Relaxed surfaces of Cu2HgIn2S5 (Cm)

Miller indices refer to the conventional cell with roughly a = 20.9 Å, b = 4.0 Å, c = 5.6 Å, beta = 105.6°. A slab's termination, or an adsorbate's site, needn't be the most stable one. Unless it was free, the lattice is the bulk crystal's, which may come from another functional.

A (20-1) slab (12 Cu, 6 Hg, 12 In and 30 S atoms), relaxed in r2SCAN with the first 32 atoms held:
60
Lattice="7.9318 0 0 1.983 10.3731 0 0 0 30.4767" pbc="T T F"
S 3.966 5.429 11.368
S 7.932 5.429 11.368
Hg 1.983 1.064 11.454
Hg 5.949 1.064 11.454
S 3.966 9.151 12.445
S 7.932 9.151 12.445
Cu 1.983 5.165 12.549
Cu 5.949 5.165 12.549
S 1.983 2.971 13.308
S 5.949 2.971 13.308
Cu 1.983 8.829 13.552
Cu 5.949 8.829 13.552
S 1.983 6.647 14.321
S 5.949 6.647 14.321
In 3.966 2.422 14.747
In 7.932 2.422 14.747
S 3.966 0.015 15.269
S 7.932 0.015 15.269
In 3.966 6.223 15.788
In 7.932 6.223 15.788
S 3.966 3.894 16.747
S 7.932 3.894 16.747
Hg 3.966 9.903 16.833
Hg 7.932 9.903 16.833
S 3.966 7.616 17.824
S 7.932 7.616 17.824
Cu 1.983 3.63 17.928
Cu 5.949 3.63 17.928
S 1.983 1.436 18.687
S 5.949 1.436 18.687
Cu 1.983 7.294 18.931
Cu 5.949 7.294 18.931
S 1.985 4.271 7.688
S 5.945 4.587 7.733
Cu 1.983 6.351 8
S 5.95 8.119 8.857
S 1.981 8.211 9.009
Cu 9.899 10.33 9.014
In 7.857 4.201 9.148
In 4.041 4.18 9.155
Cu 5.958 10.218 9.177
S 3.966 1.802 9.985
S 7.932 1.826 9.983
In 4.062 7.732 10.463
In 7.834 7.733 10.465
S 1.866 5.1 19.687
S 5.832 5.099 19.695
In 3.929 0.871 20.146
In 7.906 0.879 20.149
S 2.534 8.92 20.599
S 6.504 8.919 20.603
In 3.824 4.68 21.21
In 7.807 4.688 21.213
S 3.736 2.334 22.14
S 7.979 2.348 22.145
Hg 5.109 7.703 22.069
Hg 9.077 7.712 22.077
Cu 5.858 2.32 22.252
S 3.672 6.189 23.131
S 7.635 6.197 23.133

A (20-1) slab (6 Cu, 3 Hg, 6 In and 15 S atoms), relaxed in r2SCAN with the first 14 atoms held:
30
Lattice="3.9659 0 0 1.983 10.3731 0 0 0 29.718" pbc="T T F"
S 3.966 9.151 11.686
Cu 1.983 5.165 11.79
S 1.983 2.971 12.549
Cu 1.983 8.829 12.793
S 1.983 6.647 13.562
In 3.966 2.422 13.988
S 3.966 0.015 14.51
In 3.966 6.223 15.029
S 3.966 3.894 15.988
Hg 3.966 9.903 16.074
S 3.966 7.616 17.065
Cu 1.983 3.63 17.169
S 1.983 1.436 17.928
Cu 1.983 7.294 18.172
S 1.981 4.548 6.999
S 1.983 8.128 8.168
In 3.965 4.207 8.308
Cu 1.982 10.227 8.495
S 3.961 1.829 9.273
In 3.966 7.712 9.638
Hg 1.977 1.023 10.638
S 3.966 5.409 10.589
S 2.107 5.092 18.952
In 3.996 0.757 19.272
S 5.358 8.868 19.928
In 4.106 4.788 20.438
S 4.066 2.325 21.329
Hg 2.813 7.706 21.406
Cu 2.082 2.184 21.96
S 4.219 6.152 22.468

A (001) slab (12 Cu, 6 Hg, 12 In and 30 S atoms), relaxed in r2SCAN with the first 30 atoms held:
60
Lattice="7.9318 0 0 1.983 10.3466 0 0 0 30.5181" pbc="T T F"
S 3.966 7.79 11.417
S 7.932 7.79 11.417
Cu 3.966 1.483 11.515
Cu 7.932 1.483 11.515
S 3.966 3.707 12.171
S 7.932 3.707 12.171
Cu 1.983 8.178 12.563
Cu 5.949 8.178 12.563
S 3.966 0.019 13.306
S 7.932 0.019 13.306
Hg 1.983 4.106 13.759
Hg 5.949 4.106 13.759
S 1.983 6.698 14.352
S 5.949 6.698 14.352
In 1.983 0.419 14.78
In 5.949 0.419 14.78
S 1.983 2.668 15.795
S 5.949 2.668 15.795
In 3.966 6.978 15.866
In 7.932 6.978 15.866
S 3.966 9.275 16.81
S 7.932 9.275 16.81
Cu 3.966 2.968 16.908
Cu 7.932 2.968 16.908
S 3.966 5.193 17.564
S 7.932 5.193 17.564
Cu 1.983 9.664 17.955
Cu 5.949 9.664 17.955
S 3.966 1.504 18.698
S 7.932 1.504 18.698
Hg 0.458 2.183 7.46
S 5.875 8.746 7.944
S 2.026 9.055 7.888
Cu 2.027 6.977 8.292
S 5.98 5.256 8.911
S 2.015 4.966 8.971
Hg 6.114 2.885 9.175
In 7.861 9.134 9.233
In 4.048 9.41 9.419
S 1.983 1.289 10.363
S 5.933 0.955 10.515
In 3.962 5.519 10.456
In 8.007 5.515 10.463
Hg 1.984 5.694 19.123
Hg 5.949 5.679 19.144
S 5.949 8.202 19.704
S 1.982 8.196 19.799
In 5.953 1.799 20.188
In 1.979 1.867 20.199
S 5.944 4.094 21.134
S 1.981 4.184 21.199
In 4.003 8.391 21.331
In 7.893 8.365 21.336
Cu 3.978 5.032 21.835
Cu 7.912 5.023 21.841
S 1.846 0.391 22.21
S 6.088 0.358 22.219
Cu 3.967 0.418 22.336
S 4.394 6.748 23.051
S 7.495 6.733 23.062

A (100) slab (4 Cu, 2 Hg, 4 In and 10 S atoms), relaxed in r2SCAN with the first 9 atoms held:
20
Lattice="3.9659 0 0 0 5.5936 0 0 0 32.3629" pbc="T T F"
S 0 1.385 12.876
In 1.983 2.92 13.009
Hg 0 0.126 15.218
S 1.983 4.082 15.18
S 0 1.706 17.145
Cu 1.983 2.859 17.151
In 0 0.131 19.044
S 1.983 4.197 19.038
Cu 1.983 2.9 20.949
S 1.983 4.493 7.098
Cu 0 5.294 7.665
In 1.983 2.948 8.962
S 0 1.413 9.137
Cu 0 0.04 10.983
S 1.983 4.431 11.058
S 0 1.695 21.055
S 1.983 4.269 22.811
In 0 0.201 23.031
Hg 1.983 2.693 24.797
S 0 1.189 25.296

A (71-2) slab (12 Cu, 6 Hg, 12 In and 30 S atoms), relaxed in r2SCAN with the first 20 atoms held:
60
Lattice="9.7057 0 0 -3.2214 11.5158 0 0 0 24.5788" pbc="T T F"
S 3.991 4.609 11.13
Hg 6.555 4.739 11.28
Cu 0.045 6.958 11.259
S 0.816 9.139 11.263
S 0.816 2.083 11.362
In 3.321 2.253 11.392
S 7.466 7.054 11.436
In 3.316 9.197 11.351
Cu -3.173 11.407 11.37
S 7.438 0.03 11.469
S 0.75 5.751 13.109
Cu 6.509 8.1 13.239
S -2.425 10.281 13.243
Cu 6.513 1.034 13.349
S 7.281 3.225 13.342
Hg 3.314 5.881 13.26
In 0.075 10.339 13.331
S 4.196 1.172 13.449
In 0.079 3.395 13.372
S 4.224 8.196 13.416
S 0.861 2.183 7.064
S 4.227 4.972 7.163
S 0.943 9.44 7.268
S 7.362 6.885 7.356
S 4.071 11.367 7.371
Hg 3.23 2.876 7.605
Cu 6.284 4.99 7.884
In 9.631 0.163 7.96
In -0.011 7.374 7.974
Cu 3.021 9.487 7.992
Hg 0.075 3.595 9.102
Cu 3.405 5.704 9.131
S 7.25 3.426 9.16
S 4.004 7.961 9.307
Cu 0.203 10.19 9.286
S 3.995 0.962 9.353
In 6.481 1.072 9.389
In 6.478 8.005 9.377
S 1.098 5.83 9.497
S -2.164 10.298 9.579
S 7.205 6.956 15.124
S 4.101 11.321 15.165
S 4.077 4.332 15.323
In 6.59 4.609 15.346
In -3.089 11.5 15.337
S 1.049 2.304 15.377
Hg 0.048 6.93 15.42
Cu 3.319 9.125 15.356
S 1.002 9.276 15.357
Cu 3.404 2.071 15.463
In 6.198 1.326 16.722
Cu -0.147 3.63 16.723
Cu -0.1 10.693 16.689
In 2.988 5.937 16.848
Hg 6.152 8.479 16.939
S 7.423 3.386 17.33
S 3.947 1.088 17.434
S 3.78 8.134 17.399
S -2.21 10.469 17.387
S 0.708 5.529 17.475
